Relaxed point defects in SrNaSb (P-62m)

Each is one defect in a periodic cell, named by the atoms that it adds and removes. Nearby atoms may have rearranged, and its site needn't be the most stable one. Unless it was free, the lattice is the bulk crystal's, which may come from another functional.

One Sb vacancy (Na18Sb17Sr18, charge +3), loosely relaxed in r2SCAN:
53
Lattice="0 0 9.7349 12.3867 7.1514 0 0 14.3029 0" pbc="T T T"
Sr 5.821 10.15 0.013
Sr 1.76 11.35 0.016
Sr 4.828 14.264 0.014
Sb 8.273 14.281 0
Sb 3.969 2.465 2.432
Sb 8.257 4.769 2.428
Na 3.323 5.481 2.432
Na 6.175 7.194 2.431
Na 11.349 8.683 2.437
Na 3.133 8.873 2.432
Sb 0.015 9.355 2.429
Sb 8.414 9.636 2.436
Sb 4.13 11.916 2.429
Na 7.262 12.578 2.432
Na 1.993 14.299 2.427
Na 10.105 14.444 2.431
Na 7.196 16.049 2.43
Na 11.411 19.655 2.433
Sr 1.756 11.349 4.842
Sr 4.819 14.268 4.846
Sr 5.879 4.181 4.864
Sb 4.125 7.148 4.868
Sr 8.938 7.127 4.868
Sr 5.818 10.15 4.85
Sb 0.014 14.3 4.865
Sb 8.26 14.282 4.865
Sr 9.949 17.304 4.864
Sr 1.849 2.823 5.063
Sr 0.762 7.338 5.055
Sr 9.779 11.28 5.074
Sb 0.001 4.766 7.293
Sb 8.257 4.767 7.297
Na 3.202 5.422 7.302
Na 6.117 7.122 7.296
Na 11.353 8.823 7.296
Na 3.231 8.942 7.294
Sb 8.173 9.495 7.302
Sb 0.014 9.636 7.295
Sb 4.131 11.921 7.297
Na 7.169 12.625 7.304
Na 2.003 14.191 7.298
Na 10.227 14.36 7.297
Na 7.295 16.033 7.301
Sb 4.21 16.636 7.302
Na 11.369 19.759 7.299
Sr 1.849 2.826 9.534
Sr 0.752 7.338 9.532
Sr 9.781 11.278 9.527
Sb 0.01 0.005 9.733
Sr 5.88 4.179 9.73
Sr 8.943 7.128 9.729
Sb 4.117 7.152 9.725
Sr 9.947 17.299 9.734

One Sb vacancy (Na18Sb17Sr18, charge -3), relaxed in r2SCAN:
53
Lattice="0 0 9.7349 12.3867 7.1514 0 0 14.3029 0" pbc="T T T"
Sr 8.894 7.153 0.007
Sr 10.041 17.374 0.006
Na 11.405 8.85 2.134
Na 1.95 14.306 2.123
Na 11.406 19.761 2.139
Na 6.12 7.138 2.45
Na 7.257 12.579 2.432
Na 10.257 14.305 2.435
Na 7.257 16.03 2.423
Sb 4.136 2.396 2.452
Sb 0.008 4.788 2.463
Sb 8.222 4.758 2.469
Na 3.131 5.415 2.452
Na 3.132 8.864 2.453
Sb 0.03 9.497 2.47
Sb 8.231 9.556 2.468
Sb 4.139 11.896 2.453
Sr 1.683 2.93 4.861
Sr 5.859 4.166 4.865
Sb 4.137 7.13 4.86
Sr 0.694 7.153 4.872
Sr 9.007 7.162 4.867
Sr 5.844 10.124 4.855
Sr 9.992 11.306 4.864
Sr 1.706 11.358 4.865
Sb 0.015 14.27 4.863
Sr 4.761 14.312 4.863
Sb 8.256 14.304 4.864
Sr 10.005 17.343 4.866
Sb 4.163 2.407 7.255
Sb 8.246 4.775 7.273
Na 3.14 5.42 7.264
Na 6.128 7.145 7.273
Na 3.139 8.868 7.266
Sb 0.02 9.52 7.273
Sb 8.233 9.536 7.26
Sb 4.148 11.873 7.255
Sb 12.381 11.952 7.257
Na 7.258 12.573 7.303
Na 10.254 14.31 7.299
Na 7.277 16.041 7.295
Na 11.414 8.858 7.595
Na 1.963 14.313 7.587
Na 11.416 19.772 7.599
Sr 1.753 3.037 9.715
Sr 5.886 4.116 9.729
Sb 4.128 7.13 9.727
Sr 0.654 7.151 9.733
Sr 5.862 10.151 9.725
Sr 1.742 11.289 9.73
Sr 10.014 11.256 9.73
Sr 4.716 14.291 9.717
Sb 8.258 14.3 9.731

One Sb vacancy (Na18Sb17Sr18, charge -1, atomic moments summing to 0.4 μB), relaxed in r2SCAN:
53
Lattice="0 0 9.7349 12.3867 7.1514 0 0 14.3029 0" pbc="T T T"
Sb 8.261 14.292 -0.001
Na 11.399 8.868 2.233
Na 1.982 14.307 2.244
Na 11.392 19.734 2.252
Sb 4.137 2.4 2.448
Sb 0.015 4.784 2.447
Na 3.136 8.867 2.447
Sb 4.132 11.899 2.446
Na 7.262 12.575 2.437
Na 10.252 14.302 2.434
Na 7.262 16.024 2.423
Sb 8.236 4.768 2.451
Na 3.141 5.431 2.457
Na 6.11 7.147 2.455
Sb 0.018 9.518 2.453
Sb 8.239 9.535 2.457
Sr 1.708 2.954 4.859
Sr 5.853 4.172 4.863
Sb 4.131 7.146 4.861
Sr 0.686 7.156 4.863
Sr 8.977 7.155 4.868
Sr 5.85 10.136 4.865
Sr 9.998 11.291 4.863
Sr 1.706 11.356 4.864
Sb 0.002 14.296 4.861
Sr 4.776 14.308 4.861
Sb 8.263 14.292 4.865
Sr 9.998 17.321 4.866
Sb 4.149 2.404 7.273
Sb 0.012 4.785 7.268
Sb 8.241 4.771 7.277
Na 3.143 5.435 7.266
Na 6.115 7.148 7.268
Na 3.139 8.871 7.274
Sb 0.019 9.525 7.28
Sb 8.237 9.531 7.277
Sb 4.135 11.898 7.271
Na 7.262 12.575 7.306
Na 10.255 14.3 7.309
Na 7.274 16.023 7.297
Na 11.396 8.867 7.486
Na 1.988 14.314 7.47
Na 11.392 19.742 7.475
Sr 1.747 3.026 9.726
Sr 5.874 4.133 9.729
Sb 4.135 7.135 9.728
Sr 0.661 7.156 9.728
Sr 8.892 7.156 9.73
Sr 5.861 10.156 9.727
Sr 1.751 11.278 9.728
Sr 10.015 11.258 9.728
Sr 4.75 14.301 9.725
Sr 10.012 17.338 9.732

One Sb vacancy (Na18Sb17Sr18, charge -2, atomic moments summing to 0.2 μB), relaxed in r2SCAN:
53
Lattice="0 0 9.7349 12.3867 7.1514 0 0 14.3029 0" pbc="T T T"
Sr 8.876 7.133 0.009
Sr 10.032 17.372 0.003
Na 11.404 8.844 2.184
Na 1.958 14.314 2.174
Na 11.391 19.746 2.182
Na 3.137 8.865 2.438
Sb 4.134 11.896 2.444
Na 7.257 12.577 2.437
Na 10.254 14.304 2.439
Na 7.251 16.017 2.434
Sb 4.133 2.398 2.451
Sb 8.214 4.749 2.465
Sb 0.011 4.778 2.451
Na 3.138 5.423 2.461
Na 6.115 7.141 2.461
Sb 0.028 9.503 2.457
Sb 8.24 9.542 2.458
Sr 1.691 2.934 4.872
Sr 5.846 4.174 4.865
Sr 0.681 7.151 4.867
Sb 4.128 7.154 4.862
Sr 8.99 7.154 4.863
Sr 5.852 10.14 4.863
Sr 1.708 11.345 4.863
Sr 10.002 11.292 4.865
Sb 0.005 14.276 4.858
Sr 4.77 14.313 4.862
Sb 8.269 14.288 4.864
Sr 9.998 17.331 4.865
Sb 0.001 4.8 7.267
Sb 8.242 4.77 7.271
Na 3.144 5.428 7.259
Na 6.123 7.146 7.264
Na 3.138 8.872 7.286
Sb 0.019 9.517 7.28
Sb 8.244 9.533 7.271
Sb 4.139 11.89 7.273
Na 7.26 12.577 7.301
Na 10.253 14.308 7.298
Na 7.281 16.033 7.284
Sb 4.173 16.71 7.262
Na 11.423 8.859 7.541
Na 1.976 14.328 7.524
Na 11.399 19.766 7.559
Sr 1.773 3.056 9.703
Sr 5.878 4.123 9.729
Sb 4.147 7.12 9.729
Sr 0.668 7.153 9.731
Sr 5.858 10.147 9.725
Sr 1.718 11.31 9.732
Sr 10.012 11.265 9.727
Sr 4.74 14.298 9.722
Sb 8.262 14.301 9.733

One Sr vacancy (Na18Sb18Sr17, charge -1, atomic moments summing to 0.4 μB), relaxed in r2SCAN:
53
Lattice="0 0 9.7349 12.3867 7.1514 0 0 14.3029 0" pbc="T T T"
Sr 1.777 2.95 0
Sr 5.813 4.145 0.005
Sr 10.021 17.314 0
Na 2.185 14.3 2.227
Na 7.171 12.661 2.279
Na 7.155 15.949 2.27
Sb 8.26 4.768 2.421
Na 3.113 5.452 2.444
Na 6.116 7.155 2.426
Na 3.108 8.855 2.436
Na 11.432 8.86 2.444
Sb 8.265 9.542 2.425
Sb 12.381 11.912 2.448
Na 11.439 19.739 2.442
Sb 4.09 2.478 2.487
Sb 0.002 9.536 2.459
Sb 4.121 11.823 2.481
Na 10.258 14.308 2.527
Sr 1.719 2.97 4.865
Sr 5.873 4.145 4.858
Sb 4.139 7.149 4.864
Sr 0.707 7.16 4.868
Sr 8.965 7.158 4.864
Sr 5.882 10.16 4.874
Sr 1.71 11.33 4.858
Sr 9.93 11.326 4.868
Sb 0.077 14.294 4.86
Sr 4.746 14.311 4.864
Sb 8.154 14.298 4.862
Sr 9.93 17.281 4.861
Sb 4.103 11.829 7.241
Na 10.26 14.304 7.204
Sb 4.102 2.474 7.254
Sb 0 4.757 7.276
Na 3.11 5.453 7.294
Na 6.119 7.152 7.303
Na 3.117 8.855 7.283
Na 11.434 8.858 7.277
Sb 0.006 9.541 7.278
Sb 8.263 9.541 7.309
Sb 8.264 19.07 7.302
Na 11.438 19.741 7.278
Na 7.162 12.664 7.453
Na 2.185 14.3 7.493
Na 7.172 15.954 7.45
Sb 4.09 7.148 9.731
Sb 12.346 7.14 9.729
Sr 0.526 7.16 9.732
Sr 8.945 7.157 9.733
Sr 5.818 10.164 9.729
Sr 1.771 11.338 9.727
Sr 10.015 11.294 9.726
Sb 8.615 14.303 9.731

One interstitial Sb atom (Na18Sb19Sr18, charge +1), loosely relaxed in r2SCAN:
55
Lattice="0 0 9.7349 12.3867 7.1514 0 0 14.3029 0" pbc="T T T"
Sr 2.086 3.477 0.01
Sr 5.94 4.173 0
Sb 4.033 7.138 0.001
Sr 5.929 10.129 0
Sr 10.018 11.241 0.009
Sr 4.886 14.296 0.002
Sb 8.289 14.297 0.001
Sb 12.107 8.535 0.057
Na 1.917 14.309 2.23
Na 6.13 7.147 2.381
Sb 4.15 11.917 2.418
Na 7.249 12.595 2.421
Na 10.217 14.309 2.417
Na 7.255 16.011 2.407
Sb 4.155 16.684 2.43
Sb 0.01 4.836 2.474
Sb 8.239 4.755 2.459
Na 3.191 5.472 2.535
Na 3.198 8.833 2.54
Sb 0.028 9.5 2.465
Sb 8.22 9.554 2.472
Na 11.283 19.626 2.747
Na 11.255 9.03 2.826
Sr 1.781 2.972 4.866
Sr 5.866 4.121 4.865
Sb 4.233 7.136 4.869
Sr 0.739 7.16 4.868
Sr 8.772 7.151 4.869
Sr 5.846 10.173 4.874
Sr 1.793 11.33 4.869
Sr 9.903 11.451 4.877
Sb 0.126 14.294 4.867
Sr 4.728 14.301 4.865
Sb 8.192 14.3 4.869
Sr 9.9 17.166 4.864
Na 11.273 19.58 6.941
Na 11.278 8.985 6.97
Na 3.19 5.466 7.21
Na 3.188 8.825 7.195
Sb 0.015 4.799 7.269
Sb 8.229 4.755 7.261
Na 6.129 7.15 7.35
Sb 0.017 9.474 7.264
Sb 8.233 9.551 7.274
Sb 4.154 11.913 7.311
Na 7.252 12.595 7.324
Na 10.218 14.304 7.318
Na 7.254 16.013 7.321
Sb 4.148 16.684 7.314
Na 1.922 14.299 7.497
Sr 0.583 7.15 9.734
Sr 9.026 7.16 9.727
Sr 2.086 10.83 9.73
Sr 10.033 17.384 9.725
Sb 12.168 20.146 9.686

One interstitial Sb atom (Na18Sb19Sr18, charge +3), loosely relaxed in r2SCAN:
55
Lattice="0 0 9.7349 12.3867 7.1514 0 0 14.3029 0" pbc="T T T"
Sr 1.798 3.138 -0.001
Sb 12.375 7.323 0.022
Sb 8.162 14.083 0.001
Sb 10.397 19.629 0
Sb 8.431 4.877 2.287
Sb 4.228 2.48 2.422
Sb 0.081 4.787 2.416
Na 3.214 5.499 2.414
Na 3.213 8.925 2.391
Sb 0.059 9.465 2.443
Sb 4.07 12.005 2.425
Na 7.308 15.995 2.384
Na 11.351 8.952 2.47
Sb 8.254 9.66 2.51
Na 7.224 12.622 2.518
Na 10.272 14.159 2.476
Na 2.064 14.413 2.492
Na 6.118 7.259 2.569
Na 11.631 19.667 2.722
Sb 0.078 0.135 4.874
Sr 1.77 3.094 4.874
Sr 5.817 4.166 4.877
Sr 0.774 7.129 4.871
Sb 4.16 7.155 4.862
Sr 9.032 7.304 4.876
Sr 5.826 10.208 4.871
Sr 1.829 11.294 4.866
Sr 10.037 11.376 4.874
Sr 4.833 14.369 4.866
Sb 8.269 14.379 4.867
Sr 10.081 17.167 4.867
Na 11.61 19.653 7.01
Na 6.117 7.254 7.155
Sb 8.249 9.668 7.23
Na 7.224 12.624 7.219
Na 10.279 14.15 7.249
Na 2.059 14.405 7.247
Sb 4.221 2.472 7.323
Sb 0.086 4.778 7.32
Na 3.222 5.493 7.321
Na 3.214 8.921 7.327
Na 11.357 8.946 7.282
Sb 0.058 9.464 7.272
Sb 4.072 12.002 7.292
Na 7.304 15.996 7.35
Sb 8.413 4.87 7.41
Sr 5.892 4.212 9.727
Sr 0.896 7.115 9.721
Sb 4.384 7.24 9.731
Sr 8.184 7.618 9.725
Sr 5.829 10.438 9.732
Sr 1.645 11.327 9.726
Sr 10.045 11.324 9.733
Sr 4.828 14.35 9.73
Sr 10.135 16.614 9.718

One interstitial Sb atom (Na18Sb19Sr18, charge -3), relaxed in r2SCAN:
55
Lattice="0 0 9.7349 12.3867 7.1514 0 0 14.3029 0" pbc="T T T"
Sb 4.227 7.063 0
Sr 8.436 7.138 0.005
Sr 5.835 10.228 0.002
Sb 8.327 14.279 0.002
Sb 1.415 14.813 0.033
Sr 10.071 17.484 0
Na 11.563 8.698 2.077
Sb 0.052 4.804 2.43
Na 3.151 8.934 2.368
Sb 8.293 9.556 2.434
Na 7.317 12.576 2.405
Na 10.306 14.306 2.397
Na 7.314 16.018 2.429
Sb 4.256 2.465 2.536
Sb 8.201 4.739 2.516
Na 3.185 5.496 2.524
Na 6.107 7.181 2.512
Sb 0.043 9.534 2.494
Sb 4.212 11.924 2.485
Na 11.318 19.62 2.711
Na 2.232 14.348 2.755
Sb 0.003 0.085 4.867
Sr 1.748 3.021 4.874
Sr 5.864 4.233 4.864
Sr 0.667 7.181 4.861
Sr 8.976 7.198 4.86
Sb 4.119 7.257 4.867
Sr 5.915 10.203 4.874
Sr 10.098 11.202 4.867
Sr 1.8 11.28 4.867
Sb 8.375 14.184 4.868
Sr 5.012 14.378 4.874
Sr 9.897 17.193 4.861
Na 2.197 14.362 7.018
Na 11.309 19.587 6.979
Sb 4.266 2.467 7.212
Sb 8.203 4.745 7.191
Na 3.189 5.501 7.218
Na 6.112 7.183 7.215
Sb 0.034 9.513 7.246
Sb 4.191 11.93 7.241
Sb 0.04 4.797 7.297
Sb 8.281 9.552 7.304
Na 7.312 12.575 7.34
Na 10.304 14.306 7.325
Na 7.324 16.022 7.316
Na 3.152 8.934 7.365
Na 11.546 8.688 7.657
Sr 2.068 3.468 9.724
Sr 5.964 4.066 9.732
Sr 0.671 7.262 9.728
Sr 10.028 11.322 9.731
Sr 1.68 11.493 9.731
Sr 4.67 14.373 9.726
Sb 11.332 20.53 9.7

One interstitial Sb atom (Na18Sb19Sr18, charge +2, atomic moments summing to 0.4 μB), loosely relaxed in r2SCAN:
55
Lattice="0 0 9.7349 12.3867 7.1514 0 0 14.3029 0" pbc="T T T"
Sr 2.085 3.501 0.01
Sr 5.919 4.167 0.007
Sb 4.028 7.142 0.001
Sr 5.926 10.13 0
Sr 10.022 11.256 0.002
Sr 4.894 14.31 0.006
Sb 8.305 14.29 0
Sb 12.116 8.508 0.068
Na 1.917 14.308 2.247
Sb 8.237 4.755 2.445
Na 6.125 7.155 2.384
Sb 4.156 11.917 2.413
Na 7.263 12.598 2.413
Na 10.223 14.302 2.428
Na 7.269 16.004 2.409
Sb 4.171 16.701 2.427
Sb 0.016 4.836 2.471
Na 3.193 5.481 2.538
Na 3.19 8.829 2.539
Sb 0.022 9.499 2.466
Sb 8.239 9.549 2.459
Na 11.267 9.038 2.834
Na 11.289 19.622 2.758
Sr 1.791 2.979 4.866
Sr 5.861 4.123 4.86
Sb 4.24 7.15 4.869
Sr 0.74 7.162 4.871
Sr 8.773 7.16 4.87
Sr 5.866 10.18 4.877
Sr 1.78 11.324 4.866
Sr 9.902 11.453 4.882
Sb 0.117 14.301 4.869
Sr 4.753 14.314 4.86
Sb 8.193 14.291 4.869
Sr 9.905 17.139 4.86
Na 11.268 19.566 6.912
Na 11.285 8.985 6.976
Na 3.194 5.476 7.2
Na 3.184 8.826 7.2
Sb 8.222 4.75 7.278
Sb 0.023 4.795 7.271
Sb 0.01 9.475 7.264
Sb 8.24 9.545 7.285
Sb 4.154 11.918 7.31
Na 7.26 12.597 7.324
Na 10.224 14.297 7.309
Na 7.27 16.001 7.325
Sb 4.169 16.699 7.318
Na 6.122 7.157 7.351
Na 1.911 14.292 7.483
Sr 0.583 7.162 9.731
Sr 8.95 7.166 9.728
Sr 2.063 10.816 9.732
Sr 10.032 17.347 9.731
Sb 12.105 20.137 9.671

One interstitial Sr atom (Na18Sb18Sr19, charge +2), relaxed in r2SCAN:
55
Lattice="0 0 9.7349 12.3867 7.1514 0 0 14.3029 0" pbc="T T T"
Na 3.185 5.432 2.167
Sr 11.359 8.718 2.308
Na 7.178 12.608 2.344
Na 7.29 16.021 2.299
Sb 4.193 16.647 2.3
Sb 8.311 19.054 2.347
Na 11.444 19.509 2.311
Na 6.108 7.074 2.413
Na 3.146 8.783 2.387
Sb 0.033 9.424 2.368
Sb 8.211 9.529 2.384
Sb 4.132 11.846 2.389
Na 10.229 14.303 2.365
Sb 12.368 11.809 2.479
Na 2.091 14.222 2.456
Sr 2.39 3.566 4.734
Sr 6.078 4.027 4.796
Sb 4.071 6.888 4.788
Sr 0.638 7.125 4.827
Sr 5.765 10.032 4.803
Sr 1.749 11.211 4.81
Sr 9.67 11.553 4.789
Sr 4.819 14.274 4.801
Sb 8.199 14.425 4.794
Sr 10.055 17.3 4.813
Sb 12.29 21.159 4.813
Sr 8.871 7.065 4.865
Na 12.018 9.694 5.383
Na 1.998 14.273 7.135
Na 6.1 7.079 7.177
Na 3.142 8.791 7.198
Sb 8.253 9.535 7.192
Sb 4.12 11.86 7.194
Na 7.178 12.604 7.234
Na 10.233 14.321 7.238
Sb 4.178 16.65 7.24
Sb -0.001 4.744 7.288
Sb 0.032 9.449 7.253
Na 7.282 16.015 7.285
Sb 8.301 19.034 7.259
Na 11.44 19.576 7.313
Na 3.176 5.437 7.391
Na 11.148 8.571 7.639
Sr 1.785 2.905 9.593
Sr 5.838 10.147 9.649
Sr 9.899 11.397 9.61
Sr 4.785 14.239 9.639
Sr 5.896 4.104 9.651
Sr 8.715 7.049 9.658
Sr 0.686 7.118 9.679
Sb 4.221 7.172 9.658
Sr 1.811 11.183 9.659
Sb 0.152 14.117 9.685
Sb 8.251 14.265 9.662
Sr 10.008 17.218 9.668

One interstitial Sr atom (Na18Sb18Sr19, charge +1, atomic moments summing to 0.2 μB), relaxed in r2SCAN:
55
Lattice="0 0 9.7349 12.3867 7.1514 0 0 14.3029 0" pbc="T T T"
Na 3.186 5.433 2.159
Sr 11.377 8.691 2.195
Na 11.466 19.502 2.166
Sb 0.038 9.412 2.324
Na 10.224 14.318 2.333
Na 7.278 16.028 2.315
Sb 4.177 16.667 2.33
Sb 8.302 19.062 2.327
Na 3.161 8.79 2.379
Sb 8.188 9.553 2.441
Sb 4.157 11.84 2.399
Sb 12.374 11.844 2.437
Na 7.192 12.624 2.373
Na 6.099 7.087 2.451
Na 2.119 14.2 2.528
Sr 2.278 3.577 4.729
Sb 12.242 21.005 4.729
Sr 6.028 4.053 4.784
Sb 4.034 6.904 4.785
Sr 0.604 7.157 4.8
Sr 5.791 10.055 4.797
Sr 1.759 11.166 4.782
Sr 9.749 11.526 4.771
Sr 4.857 14.284 4.788
Sb 8.255 14.433 4.786
Sr 10.104 17.386 4.794
Sr 8.904 7.084 4.856
Na 11.932 9.393 5.651
Na 2.013 14.242 7.032
Na 6.088 7.092 7.146
Na 3.154 8.792 7.193
Sb 8.247 9.541 7.158
Sb 4.149 11.852 7.164
Sb 12.377 11.891 7.23
Na 7.21 12.604 7.196
Na 10.224 14.312 7.245
Sb 4.158 16.661 7.201
Sb 0.029 9.445 7.251
Na 7.268 16.019 7.253
Sb 8.288 19.051 7.255
Na 3.182 5.427 7.39
Na 11.452 19.644 7.379
Na 11.1 8.698 8.095
Sr 1.752 2.918 9.588
Sr 5.887 4.083 9.644
Sr 1.877 11.109 9.647
Sr 4.65 14.247 9.637
Sr 9.987 17.207 9.642
Sr 0.691 7.107 9.656
Sb 4.265 7.183 9.654
Sr 8.558 7.16 9.679
Sr 5.865 10.198 9.654
Sr 9.869 11.397 9.658
Sb 0.504 14.055 9.67
Sb 8.183 14.29 9.655

Sb in place of one Na atom (Na17Sb19Sr18, charge +2), relaxed in r2SCAN:
54
Lattice="0 0 9.7349 12.3867 7.1514 0 0 14.3029 0" pbc="T T T"
Sb 4.129 7.148 0.004
Sr 8.882 7.147 0
Sb 8.21 4.747 2.426
Na 3.112 5.449 2.436
Na 6.094 7.151 2.441
Na 3.106 8.849 2.434
Na 11.366 8.923 2.426
Sb 8.212 9.554 2.431
Sb 12.385 11.915 2.427
Na 7.279 12.601 2.435
Sb 2.049 14.282 2.44
Na 10.254 14.301 2.433
Na 7.287 15.998 2.434
Sb 4.128 16.624 2.448
Sb 12.384 16.702 2.434
Na 11.37 19.695 2.43
Sb 4.094 11.979 2.45
Sr 1.713 3.058 4.896
Sr 5.883 4.2 4.927
Sr 0.668 7.146 4.868
Sb 4.128 7.148 4.863
Sr 8.87 7.148 4.854
Sr 5.871 10.118 4.926
Sr 1.719 11.263 4.904
Sr 9.974 11.353 4.863
Sb 0.05 14.319 4.861
Sb 8.258 14.29 4.873
Sr 9.946 17.25 4.867
Sr 4.88 14.305 4.966
Sb 4.136 2.403 7.309
Sb 8.271 4.786 7.293
Na 3.114 5.455 7.302
Na 6.104 7.151 7.297
Na 3.124 8.853 7.299
Na 11.379 8.95 7.3
Sb 8.277 9.515 7.298
Sb 4.134 11.906 7.305
Sb 12.377 11.923 7.3
Na 7.302 12.565 7.302
Na 2.039 14.302 7.295
Na 10.252 14.301 7.302
Na 7.299 16.038 7.3
Sb 12.377 16.69 7.304
Na 11.37 19.677 7.296
Sr 4.873 14.306 9.642
Sr 1.712 3.052 9.709
Sr 5.881 4.196 9.671
Sr 0.67 7.149 9.73
Sr 5.866 10.125 9.678
Sr 1.722 11.259 9.698
Sr 9.969 11.358 9.733
Sb 0.056 14.309 9.721
Sb 8.252 14.292 9.731
Sr 9.945 17.25 9.73

Sb in place of one Na atom (Na17Sb19Sr18, charge -2), loosely relaxed in r2SCAN:
54
Lattice="0 0 9.7349 12.3867 7.1514 0 0 14.3029 0" pbc="T T T"
Sr 5.859 4.137 0.008
Sb 4.148 7.109 0.005
Sr 8.725 7.141 0.042
Sr 5.84 10.144 0.022
Sr 10.019 11.267 0.007
Sb 8.345 14.301 0.017
Sr 10.028 17.363 0.011
Sr 1.752 2.895 0.07
Sr 4.782 14.301 0.102
Sr 1.779 11.534 0.155
Sb 1.771 14.447 1.625
Sb 0.019 4.774 2.441
Na 11.413 8.8 2.429
Sb 0.039 9.566 2.443
Na 10.323 14.312 2.44
Na 3.154 5.405 2.486
Na 6.101 7.148 2.485
Na 3.165 8.875 2.462
Sb 8.293 9.519 2.463
Sb 4.394 11.758 2.507
Na 7.379 12.547 2.453
Na 7.391 16.038 2.454
Sb 4.392 16.782 2.518
Sb 8.277 19.073 2.464
Na 11.408 19.826 2.456
Sr 1.712 2.655 4.611
Sr 1.74 11.624 4.663
Sr 4.86 14.287 4.805
Sr 5.886 4.175 4.927
Sb 4.144 7.14 4.9
Sr 0.719 7.156 4.905
Sr 8.868 7.151 4.905
Sr 5.871 10.12 4.924
Sr 10.031 11.278 4.877
Sb 8.342 14.289 4.884
Sr 10.025 17.335 4.881
Sb 12.102 7.142 5.049
Sb 0.015 4.752 7.295
Na 3.107 5.34 7.26
Na 6.08 7.135 7.306
Na 3.11 8.963 7.297
Na 11.286 8.959 7.301
Sb 0.036 9.563 7.299
Sb 8.194 9.56 7.336
Sb 4.105 11.968 7.304
Na 7.264 12.604 7.331
Na 10.302 14.306 7.312
Na 7.273 16.001 7.318
Sb 4.119 16.639 7.288
Sb 8.204 19.038 7.32
Na 11.297 19.629 7.285
Na 1.901 14.317 7.43
Sb 11.922 7.117 9.575
Sr 0.713 7.166 9.708

Sb in place of one Na atom (Na17Sb19Sr18, charge -4), relaxed in r2SCAN:
54
Lattice="0 0 9.7349 12.3867 7.1514 0 0 14.3029 0" pbc="T T T"
Sr 10.057 11.216 0
Sb 8.358 14.288 0.012
Sr 10.052 17.382 0.004
Sr 4.798 14.296 0.213
Sr 1.767 2.517 0.316
Sr 1.756 11.774 0.294
Sb 4.491 2.7 2.435
Sb 0.027 4.748 2.432
Na 3.13 5.431 2.436
Na 6.086 7.148 2.439
Na 11.449 8.733 2.433
Na 3.141 8.862 2.435
Sb 8.304 9.5 2.428
Sb 0.043 9.556 2.435
Sb 4.485 11.616 2.432
Na 7.422 12.506 2.434
Sb 2.052 14.287 2.429
Na 10.34 14.303 2.434
Na 7.417 16.08 2.428
Sb 8.325 19.091 2.428
Na 11.466 19.897 2.432
Sr 1.768 2.512 4.557
Sr 1.766 11.791 4.567
Sr 4.802 14.31 4.662
Sr 5.857 4.191 4.915
Sb 4.122 7.14 4.905
Sr 0.702 7.16 4.906
Sr 8.786 7.158 4.878
Sr 5.851 10.113 4.912
Sr 10.052 11.219 4.863
Sb 8.342 14.294 4.853
Sr 10.051 17.383 4.859
Sb 11.923 7.175 5.051
Na 3.049 5.279 7.299
Na 6.064 7.155 7.297
Na 3.053 9.022 7.308
Na 11.255 8.952 7.302
Sb 8.172 9.588 7.297
Sb 12.367 11.916 7.294
Sb 4.091 12.001 7.303
Na 7.235 12.619 7.303
Na 1.854 14.31 7.304
Na 10.286 14.308 7.295
Na 7.241 15.982 7.305
Sb 4.106 16.606 7.308
Sb 12.378 16.725 7.303
Sb 8.173 19.018 7.295
Na 11.247 19.687 7.302
Sb 11.928 7.174 9.554
Sr 5.85 4.189 9.681
Sb 4.125 7.139 9.699
Sr 0.697 7.156 9.694
Sr 8.792 7.155 9.717
Sr 5.845 10.114 9.683

Sb in place of one Na atom (Na17Sb19Sr18, charge +3, atomic moments summing to 0.4 μB), relaxed in r2SCAN:
54
Lattice="0 0 9.7349 12.3867 7.1514 0 0 14.3029 0" pbc="T T T"
Sr 0.669 7.147 0.007
Sb 4.132 7.151 0.002
Sr 8.828 7.151 0.03
Sr 9.963 11.379 0.011
Sr 9.94 17.227 0.01
Sb 0.127 14.305 0.05
Sb 8.171 4.729 2.427
Sb 0.003 4.756 2.43
Na 3.109 5.454 2.436
Na 6.074 7.152 2.436
Na 3.098 8.837 2.435
Na 11.344 8.952 2.427
Sb 8.176 9.571 2.431
Sb 4.039 12.049 2.442
Na 7.28 12.619 2.438
Sb 2.059 14.299 2.433
Na 10.258 14.301 2.433
Na 7.286 15.979 2.434
Sb 4.085 16.576 2.445
Sb 12.384 16.701 2.434
Na 11.346 19.658 2.429
Sr 8.829 7.151 4.825
Sb 0.12 14.305 4.803
Sr 1.723 3.104 4.904
Sr 0.668 7.147 4.858
Sb 4.128 7.15 4.863
Sr 1.724 11.212 4.912
Sr 9.967 11.373 4.851
Sb 8.254 14.291 4.876
Sr 9.942 17.229 4.855
Sr 5.881 4.216 4.952
Sr 5.877 10.099 4.954
Sr 4.9 14.31 5.001
Sb 4.138 2.415 7.306
Sb 8.298 4.807 7.295
Na 3.108 5.471 7.303
Na 6.097 7.153 7.298
Na 3.11 8.838 7.299
Na 11.406 8.961 7.302
Sb 8.311 9.498 7.299
Sb 4.136 11.894 7.302
Sb 12.372 11.925 7.3
Na 7.31 12.559 7.303
Na 2.073 14.303 7.29
Na 10.248 14.301 7.301
Na 7.312 16.044 7.3
Sb 12.369 16.686 7.305
Na 11.389 19.652 7.304
Sr 5.886 4.205 9.649
Sr 5.878 10.115 9.648
Sr 4.891 14.309 9.604
Sr 1.723 3.105 9.7
Sr 1.725 11.211 9.69
Sb 8.246 14.29 9.728
